Relaxed point defects in Ag2CdSiS4 (Pmn21)

Each is one defect in a periodic cell, named by the atoms that it adds and removes. Nearby atoms may have rearranged, and its site needn't be the most stable one. Unless it was free, the lattice is the bulk crystal's, which may come from another functional.

One Ag vacancy (Ag15Cd8S32Si8), relaxed in r2SCAN:
63
Lattice="7.648 7.0444 -6.6069 15.296 0 -13.2137 -15.296 -14.0888 0" pbc="T T T"
S 11.502 -2.774 -17.388
S 19.128 4.262 -17.367
Cd 7.74 -4.497 -16.747
Ag 5.671 -8.244 -16.522
Ag 13.321 -1.208 -16.517
Cd 15.338 2.547 -16.517
S 7.631 -4.247 -14.152
S 5.871 -8.283 -13.99
S 1.729 -8.244 -14.009
S 9.376 -1.216 -14.006
S 13.552 -1.212 -13.99
S 15.45 2.761 -13.992
Cd 3.772 -9.714 -13.36
Cd 11.472 -2.574 -13.322
Si 7.632 -2.276 -13.333
Ag 13.552 1.266 -13.264
Si 15.29 4.761 -13.341
Ag 1.838 -5.812 -13.221
Ag 5.846 -5.82 -13.231
Ag 9.485 1.234 -13.235
S -0.032 -9.234 -11.199
S 7.644 -2.278 -11.197
S 3.795 -2.776 -10.779
S 11.431 4.276 -10.769
S -2.078 -12.855 -10.72
S 2.101 -5.84 -10.694
S 5.582 -5.806 -10.7
S 9.746 1.214 -10.706
Si 3.834 -4.766 -10.02
Cd 0 -4.492 -10.024
Ag 5.652 -1.228 -9.96
Si 11.482 2.277 -10.021
Cd 7.659 2.575 -10.019
Ag -2.027 -8.274 -9.894
Ag 1.998 -8.3 -9.929
Ag 9.619 -1.236 -9.925
S -3.812 -11.841 -7.886
S 3.847 -4.814 -7.883
S -0.036 -4.279 -7.456
S 7.639 2.781 -7.46
S -1.751 -8.243 -7.377
S 1.708 -1.224 -7.44
S 5.9 -1.222 -7.425
S -5.949 -8.164 -7.337
Cd -3.902 -9.556 -6.753
Cd 3.806 -2.552 -6.727
Si -0.021 -2.273 -6.721
Ag 1.776 1.224 -6.663
Si 7.67 4.792 -6.72
Ag -1.982 -5.759 -6.637
Ag 5.794 1.216 -6.619
S -7.648 -9.29 -4.574
S 0.02 -2.219 -4.586
S -5.497 -5.793 -4.27
S 2.091 1.22 -4.155
S -9.742 -12.879 -4.092
S -2.067 -5.819 -4.096
Ag -5.665 -8.146 -3.379
Si -3.839 -4.786 -3.433
Si 3.814 2.261 -3.388
Ag 1.967 -1.175 -3.222
S -11.653 -11.949 -1.288
S -3.845 -4.819 -1.291

Pd in place of one Ag atom (Ag11Cd6PdS24Si6, charge +1), relaxed in r2SCAN:
48
Lattice="0 7.0444 -6.6069 7.648 0 -6.6069 -7.648 -7.0444 -6.6069" pbc="T T T"
Ag -1.951 -1.139 -16.511
S 3.835 2.2 -14.473
S 0.076 -4.09 -14.176
S -0.097 2.726 -14.082
S -1.696 -1.176 -13.993
S 5.95 5.829 -13.996
S 1.814 -1.167 -13.918
Cd 3.783 4.443 -13.286
Cd -3.723 -2.564 -13.216
Si 0.052 -2.12 -13.229
Ag -2.009 1.333 -13.186
Ag 1.808 1.33 -13.137
S -7.586 -2.154 -11.171
S -0.045 -2.181 -11.126
S -2.127 -5.798 -10.765
S -5.551 1.26 -10.836
S -3.946 -2.825 -10.677
S -2.12 1.185 -10.676
S 5.57 1.178 -10.71
S 3.895 4.261 -10.731
S 2.122 1.226 -10.63
Si -3.899 -4.856 -10.059
Cd 0.019 -4.51 -10.063
Si -3.864 2.253 -10.006
Si 3.872 2.273 -9.988
Cd -0.027 2.542 -10.026
Ag -2.116 -1.245 -9.873
Ag 2.011 -1.232 -9.907
Ag 2.018 5.778 -9.908
Ag -5.637 -1.03 -9.826
S -4.116 -5.021 -7.87
S 3.97 2.226 -7.834
S -1.777 -1.265 -7.371
S 1.701 -1.281 -7.406
S 0.072 2.835 -7.446
S 1.828 5.874 -7.388
Pd -6.26 -5.899 -7.256
Ag 6.197 1.175 -6.993
Cd -3.821 -2.699 -6.683
Si -0.039 -2.322 -6.705
Ag 1.907 1.187 -6.733
Si 0.061 4.811 -6.681
Ag -1.774 1.214 -6.637
S 0.009 -2.253 -4.576
S 2.065 1.126 -4.212
S -3.826 -2.794 -4.135
Cd 0.022 2.557 -3.628
Ag -1.993 -1.261 -3.298

Pd in place of one Ag atom (Ag11Cd6PdS24Si6, charge +3), relaxed in r2SCAN:
48
Lattice="0 7.0444 -6.6069 7.648 0 -6.6069 -7.648 -7.0444 -6.6069" pbc="T T T"
S -0.003 -2.022 -17.783
S 2.243 2.06 -17.573
Ag -2.081 -1.194 -16.483
S 3.91 2.154 -14.365
S 0.072 -4.077 -14.187
S -0.119 2.705 -14.076
S -1.723 -1.178 -13.997
S 5.938 5.806 -13.987
S 1.802 -1.123 -13.902
Cd -3.74 -2.596 -13.29
Si 0.025 -2.104 -13.246
Ag -2.012 1.278 -13.202
Cd 3.794 4.468 -13.212
Ag 1.773 1.36 -13.145
S -0.015 -2.09 -11.136
S 3.355 -3.145 -10.889
S -2.133 -5.881 -10.8
S 5.609 1.316 -10.786
S -3.827 -2.892 -10.73
S -2.001 1.095 -10.672
S 2.209 1.164 -10.68
S 3.762 4.291 -10.684
Si -3.892 -4.926 -10.087
Cd -0.295 -4.337 -10.004
Si 3.889 2.296 -9.979
Cd 0.145 2.444 -9.948
Ag 1.775 5.756 -9.899
Ag -2.063 -1.318 -9.803
Ag 1.986 -1.173 -9.826
Si -3.575 2.138 -9.814
Ag -5.72 -1.769 -9.628
S -4.103 -5.055 -7.888
S 3.981 2.175 -7.838
S 0.169 2.858 -7.418
S 1.84 5.9 -7.389
Pd -6.258 -5.888 -7.312
S 1.699 -1.317 -7.346
S -1.76 -1.233 -7.333
Ag 6.225 1.159 -7.041
Cd -3.79 -2.677 -6.907
Si -0.054 -2.351 -6.685
Ag -1.612 1.245 -6.658
Ag 1.95 1.151 -6.706
Si 0.088 4.842 -6.68
S -0.161 -2.414 -4.555
S 2.029 1.115 -4.201
Cd 0.059 2.667 -3.662
Ag -1.443 -0.837 -3.179

Pd in place of one Ag atom (Ag11Cd6PdS24Si6, charge -1), relaxed in r2SCAN:
48
Lattice="0 7.0444 -6.6069 7.648 0 -6.6069 -7.648 -7.0444 -6.6069" pbc="T T T"
Ag -2.009 -1.294 -16.522
S 3.879 2.192 -14.496
S -0.019 2.78 -14.299
S -0.012 -4.11 -14.155
S -1.803 -1.128 -14.029
S 1.725 -1.13 -14.004
S 5.954 5.796 -14.029
Cd -3.842 -2.612 -13.381
Cd 3.826 4.469 -13.381
Si -0.05 -2.138 -13.348
Ag -1.887 1.385 -13.265
Ag 1.752 1.343 -13.245
S -0.103 -2.036 -11.218
S -3.82 -2.892 -10.801
S 3.827 4.202 -10.804
S -2.116 -5.9 -10.673
S -5.388 1.076 -10.706
S -1.995 1.223 -10.728
S 2.16 1.166 -10.743
S 5.612 1.163 -10.724
Cd 0.06 -4.479 -10.432
Si -3.858 -4.865 -10.008
Si -3.748 2.234 -10.025
Si 3.882 2.221 -10.031
Cd 0.093 2.544 -10.04
Ag -5.582 -1.331 -9.88
Ag 1.981 -1.285 -9.936
Ag 2.008 5.774 -9.86
Ag -2.135 -1.204 -9.844
S -4.044 -5.007 -7.895
S 3.944 2.142 -7.9
S 0.005 2.74 -7.481
S -1.842 -1.338 -7.362
S 1.696 -1.242 -7.438
S 1.755 5.839 -7.38
Si -0.04 -2.344 -6.793
Cd -4.05 -2.789 -6.703
Ag 1.875 1.224 -6.679
Si 0.061 4.745 -6.746
Ag -1.802 1.113 -6.63
Ag 6.105 1.176 -6.54
Pd -6.251 -5.209 -6.098
S 0.048 -2.286 -4.654
S 0.02 4.808 -4.61
S 2.076 1.132 -4.174
S -3.803 -2.81 -4.146
Cd 0.055 2.546 -3.488
Ag -1.916 -1.287 -3.322

Pd in place of one Ag atom (Ag11Cd6PdS24Si6, charge +2, atomic moments summing to 0.8 μB), loosely relaxed in r2SCAN:
48
Lattice="0 7.0444 -6.6069 7.648 0 -6.6069 -7.648 -7.0444 -6.6069" pbc="T T T"
S -0.022 -2.134 -17.767
S 2.268 2.088 -17.682
Ag -2.07 -1.25 -16.486
S 3.863 2.14 -14.426
S 0.015 -4.106 -14.125
S -0.078 2.752 -14.109
S -1.747 -1.152 -14.001
S 1.764 -1.109 -13.964
S 5.924 5.761 -13.968
Cd -3.766 -2.613 -13.361
Si -0.001 -2.133 -13.297
Ag -1.962 1.287 -13.229
Ag 1.745 1.333 -13.169
Cd 3.811 4.444 -13.241
S 0.001 -2.054 -11.171
S 3.393 -3.107 -10.92
S -3.781 -2.893 -10.783
S 5.604 1.311 -10.783
S -2.087 -5.892 -10.742
S -1.983 1.116 -10.704
S 2.199 1.168 -10.711
S 3.733 4.28 -10.705
Si -3.851 -4.9 -10.054
Cd -0.24 -4.303 -10.045
Si 3.878 2.29 -9.982
Cd 0.156 2.484 -9.973
Si -3.572 2.155 -9.872
Ag -2.047 -1.308 -9.827
Ag 1.992 -1.163 -9.829
Ag 1.786 5.78 -9.844
Ag -5.682 -1.79 -9.682
S -4.041 -4.986 -7.895
S 3.954 2.154 -7.86
S -1.742 -1.206 -7.358
S 0.128 2.799 -7.448
S 1.725 -1.287 -7.349
S 1.796 5.861 -7.333
Pd -6.245 -5.902 -7.129
Cd -3.803 -2.629 -6.982
Si -0.032 -2.319 -6.702
Ag 6.133 1.144 -6.736
Ag 1.926 1.181 -6.662
Si 0.061 4.776 -6.672
Ag -1.684 1.257 -6.648
S -0.144 -2.366 -4.57
S 2.075 1.124 -4.172
Cd 0.072 2.601 -3.506
Ag -1.473 -0.836 -3.141

Pd in place of one Ag atom (Ag23Cd12PdS48Si12, atomic moments summing to 0.8 μB), relaxed in r2SCAN:
96
Lattice="-7.648 -7.0444 -6.6069 7.648 -7.0444 -6.6069 0 -14.0888 6.6069" pbc="T T T"
S 0.021 -16.315 -11.191
S 2.135 -12.845 -10.883
S -2.078 -12.852 -10.761
Cd 0.069 -11.565 -10.102
Cd 0.009 -18.565 -10.033
Ag 2.014 -15.19 -9.953
Ag -1.987 -15.269 -9.922
S 3.806 -11.865 -7.92
S -3.802 -11.841 -7.918
S -0.01 -25.255 -7.566
S -0.001 -18.343 -7.472
S 0.005 -11.274 -7.533
S -1.733 -15.286 -7.405
S 1.729 -15.289 -7.427
S 5.943 -8.268 -7.406
S -5.868 -8.237 -7.386
S -1.714 -8.207 -7.401
S 1.745 -8.224 -7.401
Si 0.014 -23.296 -6.692
Cd -3.82 -16.644 -6.707
Cd 3.833 -16.626 -6.739
Si 0.002 -16.349 -6.729
Cd -3.759 -9.606 -6.728
Cd 3.813 -9.62 -6.747
Si 0.01 -9.295 -6.741
Ag 1.85 -19.864 -6.572
Ag 1.791 -12.855 -6.619
Ag -1.798 -12.841 -6.616
Ag -1.843 -19.858 -6.547
S 0.006 -23.348 -4.576
S -0.001 -16.307 -4.598
S 0.005 -9.281 -4.611
S 3.864 -16.868 -4.171
S -3.838 -9.822 -4.176
S 3.844 -9.815 -4.187
S 2.102 -19.9 -4.068
S -3.85 -16.893 -4.139
S -5.548 -12.876 -4.104
S -2.097 -12.883 -4.109
S 2.105 -12.869 -4.109
S 5.563 -12.87 -4.111
S -2.085 -5.84 -4.113
S 2.114 -5.828 -4.119
S -2.103 -19.917 -4.041
Si -3.877 -18.897 -3.419
Si 3.85 -18.855 -3.405
Cd 0 -18.542 -3.416
Si -3.821 -11.808 -3.42
Si 3.836 -11.802 -3.425
Cd -0.001 -11.525 -3.442
Si -3.838 -4.788 -3.448
Si 3.844 -4.759 -3.44
Cd 0.007 -4.498 -3.434
Ag -1.997 -22.368 -3.289
Ag 2.015 -22.351 -3.3
Ag -5.656 -15.292 -3.279
Ag -2.01 -15.313 -3.306
Ag 2.02 -15.304 -3.334
Ag 5.684 -15.29 -3.281
Ag -2 -8.268 -3.316
Ag 2.001 -8.26 -3.321
S -4.1 -19.03 -1.277
S 3.909 -18.901 -1.271
S -3.814 -11.836 -1.291
S 3.828 -11.836 -1.296
S -0.054 -18.393 -0.856
S -0.029 -11.299 -0.883
S 0.033 -4.248 -0.875
S -1.771 -15.359 -0.794
S 1.709 -15.349 -0.828
S -5.88 -15.248 -0.766
S 5.918 -15.225 -0.771
S 1.74 -8.254 -0.81
S -1.717 -8.231 -0.806
Pd -6.269 -19.984 -0.496
Ag 6.05 -19.939 -0.096
Cd -3.858 -16.759 -0.123
Cd 3.84 -16.641 -0.127
Si -0.022 -16.393 -0.114
Ag 1.805 -12.901 -0.119
Si 0.004 -9.308 -0.121
Si 0.036 -2.267 -0.102
Ag 1.878 -19.853 -0.023
Ag -2.005 -19.828 -0.026
Ag -1.84 -12.921 -0.021
Ag -1.834 -5.797 -0.02
Ag 1.858 -5.827 -0.013
S 0.012 -16.336 2.009
S 0.013 -9.276 2.006
S -3.82 -16.872 2.424
S 3.826 -16.856 2.419
S 2.094 -12.916 2.399
S -2.093 -12.904 2.496
Cd 0.022 -11.562 3.089
Ag -1.989 -15.336 3.3
Ag 1.982 -15.312 3.325

Pt in place of one Ag atom (Ag11Cd6PtS24Si6, charge +1), loosely relaxed in r2SCAN:
48
Lattice="0 7.0444 -6.6069 7.648 0 -6.6069 -7.648 -7.0444 -6.6069" pbc="T T T"
S 2.002 1.368 -17.455
Ag -1.913 -1.318 -16.565
S 3.758 2.119 -14.496
S -1.675 -1.344 -14.074
S 1.712 -1.142 -14.057
S -0.204 2.705 -14.027
S 5.937 5.764 -13.911
S 0.366 -4.383 -13.839
Cd -3.863 -2.59 -13.546
Si 0.058 -2.259 -13.279
Cd 3.832 4.393 -13.317
Ag 1.697 1.291 -13.203
Ag -2.376 1.66 -13.102
S -0.035 -2.122 -11.157
S -3.868 -2.83 -10.998
S 3.828 4.219 -10.756
S -2.079 -5.885 -10.75
S -2.175 1.211 -10.731
S 2.132 1.187 -10.721
S 5.627 1.209 -10.699
S 3.864 -2.692 -10.592
Si -3.849 -4.815 -10.291
Cd -0.123 -4.376 -10.008
Ag -5.574 -1.127 -9.992
Si 3.87 2.229 -10.017
Si -3.877 2.325 -9.993
Cd 0.036 2.542 -10.048
Ag -2.178 -1.273 -9.923
Ag 1.951 -1.192 -9.856
Ag 1.977 5.699 -9.835
S -3.851 -4.486 -8.142
S 3.903 2.105 -7.886
S 0.025 2.737 -7.494
S 1.697 -1.332 -7.375
S -1.765 -1.205 -7.424
S 1.722 5.884 -7.369
Si -0.072 -2.309 -6.696
Ag 1.819 1.151 -6.669
Ag 5.98 1.211 -6.691
Si 0.073 4.724 -6.704
Ag -1.799 1.24 -6.591
Pt -5.184 -5.085 -6.476
Cd -3.897 -2.331 -6.499
S -0.05 -2.247 -4.574
S 0.097 4.733 -4.558
S 2.086 1.088 -4.15
Cd 0.091 2.511 -3.336
Ag -1.901 -1.152 -3.173

Pt in place of one Ag atom (Ag11Cd6PtS24Si6, charge -1), loosely relaxed in r2SCAN:
48
Lattice="0 7.0444 -6.6069 7.648 0 -6.6069 -7.648 -7.0444 -6.6069" pbc="T T T"
Ag -1.991 -1.292 -16.553
S 3.894 2.188 -14.499
S -0.02 2.769 -14.284
S 0.001 -4.087 -14.122
S -1.82 -1.122 -14.058
S 1.716 -1.113 -14.032
S 5.964 5.777 -14.029
Cd -3.837 -2.631 -13.392
Cd 3.82 4.468 -13.386
Si -0.063 -2.087 -13.342
Ag -1.918 1.389 -13.268
Ag 1.776 1.345 -13.246
Pt 1.348 -5.091 -12.596
S -0.141 -1.914 -11.222
S -3.815 -2.903 -10.818
S 3.843 4.195 -10.811
S -2.097 -5.893 -10.675
S -5.389 1.105 -10.704
S -1.987 1.232 -10.733
S 2.187 1.157 -10.747
S 5.643 1.166 -10.723
Cd -0.002 -4.35 -10.348
Si -3.852 -4.881 -10.034
Si 3.906 2.215 -10.036
Si -3.728 2.252 -10.024
Cd 0.117 2.526 -10.043
Ag -5.564 -1.32 -9.916
Ag 1.971 -1.305 -9.941
Ag 2.016 5.761 -9.873
Ag -2.194 -1.182 -9.81
S -4.048 -5.043 -7.931
S 3.98 2.125 -7.906
S -0.005 2.713 -7.485
S 1.684 -1.249 -7.446
S 1.761 5.804 -7.397
S -1.885 -1.38 -7.337
Si -0.058 -2.341 -6.794
Si 0.07 4.717 -6.753
Cd -4.195 -2.881 -6.655
Ag 1.897 1.228 -6.715
Ag -1.808 1.071 -6.632
Ag 6.14 1.134 -6.53
S 0.059 -2.303 -4.657
S 0.036 4.782 -4.615
S 2.089 1.109 -4.209
S -3.782 -2.789 -4.127
Cd 0.099 2.526 -3.477
Ag -1.883 -1.28 -3.323

Pt in place of one Ag atom (Ag11Cd6PtS24Si6, atomic moments summing to 0.8 μB), loosely relaxed in r2SCAN:
48
Lattice="0 7.0444 -6.6069 7.648 0 -6.6069 -7.648 -7.0444 -6.6069" pbc="T T T"
S 2.031 1.384 -17.425
Ag -1.963 -1.237 -16.599
S 3.76 2.165 -14.461
S -1.694 -1.324 -14.093
S 0.322 -4.318 -13.952
S 1.733 -1.139 -14.033
S -0.184 2.721 -14.034
S 5.928 5.822 -13.936
Cd -3.887 -2.57 -13.481
Cd 3.813 4.457 -13.353
Si 0.062 -2.257 -13.304
Ag 1.694 1.297 -13.197
Ag -2.255 1.079 -13.108
S -0.052 -2.132 -11.179
S -3.901 -2.811 -10.934
S -2.089 -5.845 -10.824
S 3.814 4.246 -10.78
S 2.125 1.196 -10.712
S 5.618 1.25 -10.705
S -2.15 1.177 -10.641
Si -3.852 -4.804 -10.217
Cd 0.004 2.532 -10.051
Cd -0.109 -4.387 -9.993
Ag -5.604 -1.08 -9.964
Si -3.849 2.326 -9.972
Si 3.854 2.261 -10.027
Ag 1.964 -1.224 -9.9
Ag -2.168 -1.316 -9.842
Ag 2.001 5.774 -9.833
S -3.684 -4.678 -8.094
S 3.869 2.156 -7.896
S -0.008 2.783 -7.489
S 1.669 -1.283 -7.402
S -1.807 -1.243 -7.356
S 1.714 5.914 -7.365
Si -0.07 -2.322 -6.702
Ag 1.785 1.187 -6.688
Ag 5.983 1.297 -6.733
Si 0.048 4.771 -6.711
Ag -1.816 1.214 -6.61
Pt -5.181 -5.113 -6.457
Cd -3.937 -2.534 -6.526
S 0.008 -2.258 -4.575
S 0.066 4.791 -4.568
S 2.073 1.136 -4.171
S -3.73 -2.693 -3.975
Cd 0.082 2.567 -3.353
Ag -1.84 -1.122 -3.217

Cu in place of one Ag atom (Ag11Cd6CuS24Si6, charge +2), loosely relaxed in r2SCAN:
48
Lattice="0 7.0444 -6.6069 7.648 0 -6.6069 -7.648 -7.0444 -6.6069" pbc="T T T"
S -0.074 -2.106 -17.762
S 2.235 1.963 -17.732
Ag -2.179 -1.323 -16.5
S 3.87 2.098 -14.49
S -0.018 2.775 -14.103
S 0.129 -4.35 -14.007
S -1.717 -1.3 -14.04
S 1.736 -1.203 -14.001
Cd -3.881 -2.545 -13.398
Si 0.018 -2.321 -13.33
Ag -1.813 1.142 -13.288
Cd 3.848 4.434 -13.326
Ag 1.761 1.248 -13.223
S 0.025 -2.14 -11.203
S 3.348 -3.208 -10.986
S -3.761 -2.884 -10.808
S 2.18 1.124 -10.754
S 5.593 1.343 -10.78
S 3.644 4.26 -10.786
S -2.132 -5.934 -10.711
S -1.939 1.084 -10.75
Si -3.862 -4.875 -10.033
Cd -0.32 -4.319 -10.014
Si 3.829 2.29 -10.02
Cd 0.177 2.506 -10.013
Si -3.552 2.092 -9.938
Ag -1.996 -1.335 -9.831
Ag 1.989 -1.206 -9.844
Ag 1.852 5.835 -9.774
Ag -5.702 -1.821 -9.74
S -3.886 -4.942 -7.874
S 3.803 2.215 -7.896
S 0.146 2.934 -7.491
S 1.753 -1.256 -7.362
S -1.698 -1.155 -7.36
S 5.884 -1.187 -7.378
S 1.739 6.08 -7.26
Cd -3.759 -2.571 -7.014
Cu -5.751 -5.744 -6.702
Si 0.001 -2.29 -6.703
Si 0.022 4.898 -6.674
Ag 1.784 1.187 -6.61
Ag 5.814 1.291 -6.61
Ag -1.626 1.36 -6.643
S -0.103 -2.321 -4.568
S 2.033 1.18 -4.111
Cd 0.025 2.65 -3.391
Ag -1.523 -0.85 -3.18

Cu in place of one Ag atom (Ag11Cd6CuS24Si6, charge +4), relaxed in r2SCAN:
48
Lattice="0 7.0444 -6.6069 7.648 0 -6.6069 -7.648 -7.0444 -6.6069" pbc="T T T"
S 2.024 1.224 -17.436
Ag -1.951 -1.326 -16.605
S 3.748 2.025 -14.509
S -5.03 -0.305 -14.307
S -1.57 -1.278 -14.113
S -0.125 2.833 -14.095
S 0.218 -4.324 -13.967
S 1.803 -1.188 -14.016
Cd 3.601 4.291 -13.362
Si 0.118 -2.285 -13.29
Cd -3.615 -2.479 -13.231
Ag -1.681 1.1 -13.223
Ag 1.635 1.285 -13.207
S -0.033 -2.17 -11.177
S -2.094 -5.934 -10.752
S 3.799 4.244 -10.777
S -3.902 -2.961 -10.652
S -2.154 1.115 -10.742
S 2.081 1.2 -10.684
S 5.55 1.229 -10.673
Si -3.917 -5.033 -10.173
Cd -0.079 2.503 -10.212
Cd -0.048 -4.44 -10.057
Si -3.856 2.189 -10.03
Si 3.799 2.262 -9.974
Ag 2.023 5.826 -10.003
Ag -2.117 -1.312 -9.911
Ag 1.93 -1.217 -9.91
Ag -5.444 -1.109 -9.909
S -3.904 -5.587 -7.922
S 3.812 2.325 -7.836
S 0.059 2.845 -7.602
S 1.705 -1.212 -7.411
S 5.724 -1.222 -7.369
S -1.725 -1.103 -7.415
Si -0.034 -2.216 -6.721
Ag 1.819 1.214 -6.733
Ag 5.831 1.299 -6.655
Ag -1.758 1.379 -6.576
Si -0.592 4.481 -6.556
Cu -5.691 -5.445 -6.463
Cd -3.759 -2.11 -6.375
S 0.023 -2.182 -4.567
S 0.087 4.814 -4.646
S 1.927 1.151 -4.239
S -3.823 -2.801 -3.988
Ag -1.974 -1.215 -3.3
Cd -0.043 2.581 -3.313

Cu in place of one Ag atom (Ag11Cd6CuS24Si6, charge +1, atomic moments summing to 0.8 μB), relaxed in r2SCAN:
48
Lattice="0 7.0444 -6.6069 7.648 0 -6.6069 -7.648 -7.0444 -6.6069" pbc="T T T"
Ag -2.056 -1.288 -16.526
S 3.78 2.146 -14.571
S -0.027 2.784 -14.103
S 0.157 -4.359 -13.99
S -1.69 -1.306 -14.026
S 1.769 -1.244 -14.017
Cd 3.842 4.416 -13.384
Cd -3.846 -2.545 -13.306
Si 0.06 -2.308 -13.299
Ag -1.824 1.189 -13.259
Ag 1.768 1.217 -13.212
S 0.015 -2.215 -11.178
S -5.548 1.232 -10.919
S 3.774 4.242 -10.805
S -2.105 -5.862 -10.664
S -3.856 -2.825 -10.723
S -2.071 1.182 -10.741
S 2.097 1.188 -10.701
S 5.569 1.228 -10.724
Cd 0.018 -4.495 -10.066
Si -3.815 2.246 -10.098
Cd 0.009 2.58 -10.058
Si -3.863 -4.829 -10.01
Si 3.825 2.265 -10.031
Ag -2.021 -1.256 -9.91
Ag 2.046 -1.247 -9.917
Ag -5.639 -1.136 -9.935
Ag 2.012 5.813 -9.827
S 3.836 2.237 -7.89
S -3.926 -4.938 -7.844
S 0.064 2.88 -7.483
S -1.721 -1.195 -7.404
S 1.755 -1.228 -7.409
S 5.907 -1.181 -7.394
S 1.748 6.004 -7.314
Cd -3.778 -2.605 -6.751
Cu -5.769 -5.748 -6.667
Si 0.009 -2.262 -6.726
Si 0.013 4.858 -6.689
Ag 1.802 1.224 -6.629
Ag -1.791 1.306 -6.644
Ag 5.821 1.28 -6.588
S 0.016 -2.203 -4.595
S 0.004 4.853 -4.558
S -3.792 -2.794 -4.19
S 2.057 1.181 -4.105
Cd 0.001 2.582 -3.396
Ag -1.986 -1.213 -3.308

Cu in place of one Ag atom (Ag11Cd6CuS24Si6, charge +3, atomic moments summing to 0.8 μB), loosely relaxed in r2SCAN:
48
Lattice="0 7.0444 -6.6069 7.648 0 -6.6069 -7.648 -7.0444 -6.6069" pbc="T T T"
S -0.049 -2.084 -17.76
S 2.239 1.979 -17.705
Ag -2.145 -1.336 -16.506
S 3.875 2.096 -14.473
S -0.031 2.77 -14.084
S 0.081 -4.339 -14.013
S -1.713 -1.284 -14.041
S 1.749 -1.222 -13.977
Cd -3.865 -2.534 -13.383
Si 0.012 -2.288 -13.3
Ag -1.828 1.163 -13.271
Cd 3.851 4.434 -13.336
Ag 1.771 1.248 -13.229
S 0.007 -2.13 -11.18
S 3.332 -3.21 -10.967
S -3.783 -2.879 -10.796
S 2.184 1.124 -10.753
S 5.6 1.329 -10.788
S 3.685 4.261 -10.789
S -2.12 -5.926 -10.695
S -1.947 1.07 -10.738
Si -3.868 -4.878 -10.046
Cd -0.305 -4.312 -9.986
Si 3.839 2.282 -10.041
Cd 0.167 2.481 -10.002
Si -3.551 2.088 -9.92
Ag -2.014 -1.351 -9.811
Ag 1.974 -1.193 -9.832
Ag 1.856 5.798 -9.802
Ag -5.711 -1.816 -9.715
S -3.903 -4.94 -7.874
S 3.828 2.217 -7.904
S 0.183 2.928 -7.466
S 1.758 -1.252 -7.35
S 5.903 -1.194 -7.384
S -1.689 -1.154 -7.346
S 1.758 6.078 -7.287
Cd -3.732 -2.564 -6.953
Cu -5.829 -5.706 -6.879
Si 0.008 -2.29 -6.686
Ag -1.612 1.354 -6.661
Si 0.041 4.906 -6.674
Ag 1.829 1.211 -6.608
Ag 5.793 1.289 -6.608
S -0.087 -2.342 -4.553
S 2.028 1.165 -4.098
Cd 0.012 2.653 -3.43
Ag -1.487 -0.847 -3.185

Cu in place of one Ag atom (Ag23Cd12CuS48Si12), relaxed in r2SCAN:
96
Lattice="-7.648 -7.0444 -6.6069 7.648 -7.0444 -6.6069 0 -14.0888 6.6069" pbc="T T T"
S -0.013 -16.291 -11.173
S 2.129 -12.837 -10.94
S -2.109 -12.868 -10.681
Cd 0.044 -11.573 -10.051
Cd -0.01 -18.558 -10.035
Ag 1.985 -15.191 -9.954
Ag -2.039 -15.31 -9.892
S 3.782 -11.893 -7.961
S -3.849 -11.786 -7.872
S -0.028 -18.362 -7.473
S -0.004 -11.317 -7.495
S 0.132 -25.504 -7.387
S -1.75 -15.298 -7.388
S 1.711 -15.299 -7.438
S -1.726 -8.256 -7.411
S 1.732 -8.267 -7.403
S 5.88 -8.218 -7.377
S -5.954 -8.036 -7.31
Cd 3.818 -9.657 -6.759
Si 0.046 -23.471 -6.694
Cd -3.826 -16.672 -6.69
Cd 3.825 -16.623 -6.745
Si -0.012 -16.366 -6.728
Cd -3.884 -9.512 -6.738
Si -0.002 -9.329 -6.725
Ag -1.84 -19.986 -6.591
Ag 1.822 -19.926 -6.618
Ag -1.859 -12.851 -6.619
Ag 1.808 -12.884 -6.595
S 0.015 -23.393 -4.571
S -0.001 -16.321 -4.6
S -0.003 -9.288 -4.597
S 3.824 -16.866 -4.184
S -3.854 -9.81 -4.177
S 3.815 -9.841 -4.195
S -2.106 -19.939 -4.067
S 2.095 -19.921 -4.1
S -3.83 -16.906 -4.126
S -5.566 -12.874 -4.095
S -2.112 -12.876 -4.106
S 2.093 -12.886 -4.096
S 5.554 -12.881 -4.126
S -2.065 -5.844 -4.112
S 2.092 -5.835 -4.078
Si -3.81 -4.775 -3.485
Si -3.857 -18.905 -3.382
Si 3.82 -18.851 -3.412
Cd -0.004 -18.566 -3.429
Si -3.837 -11.801 -3.42
Si 3.828 -11.822 -3.421
Cd -0.009 -11.532 -3.43
Si 3.813 -4.754 -3.393
Cd 0.004 -4.463 -3.423
Ag -1.997 -22.384 -3.313
Ag 2.015 -22.36 -3.303
Ag -5.655 -15.301 -3.297
Ag -2.004 -15.31 -3.306
Ag 1.997 -15.316 -3.298
Ag 5.659 -15.304 -3.303
Ag -2.004 -8.279 -3.293
Ag 1.998 -8.276 -3.292
S 3.804 -18.889 -1.283
S 3.845 -11.859 -1.291
S -3.834 -11.834 -1.29
S -3.933 -18.994 -1.234
S -0.01 -18.343 -0.867
S -0.011 -11.301 -0.873
S 0.041 -4.162 -0.869
S 5.959 -15.379 -0.799
S -5.898 -15.331 -0.78
S -1.729 -15.296 -0.794
S 1.732 -15.293 -0.796
S 1.739 -8.258 -0.778
S -1.713 -8.224 -0.78
Cd -3.796 -16.702 -0.145
Cd 3.817 -16.649 -0.103
Si 0.003 -16.354 -0.103
Si 0.003 -9.318 -0.097
Si -0.009 -2.177 -0.085
Ag -1.843 -19.915 -0.02
Ag 1.806 -19.928 0.016
Ag 5.798 -19.859 0.015
Cu -5.762 -19.84 -0.035
Ag -1.846 -12.862 0.014
Ag 1.832 -12.856 -0.016
Ag -1.806 -5.752 -0.038
Ag 1.803 -5.821 -0.001
S 0.021 -16.304 2.023
S 0.006 -9.309 2.033
S -3.789 -16.861 2.414
S 3.785 -16.856 2.448
S -2.09 -12.866 2.523
S 2.075 -12.898 2.494
Ag -1.976 -15.299 3.325
Cd 0.007 -11.541 3.257
Ag 1.989 -15.302 3.413
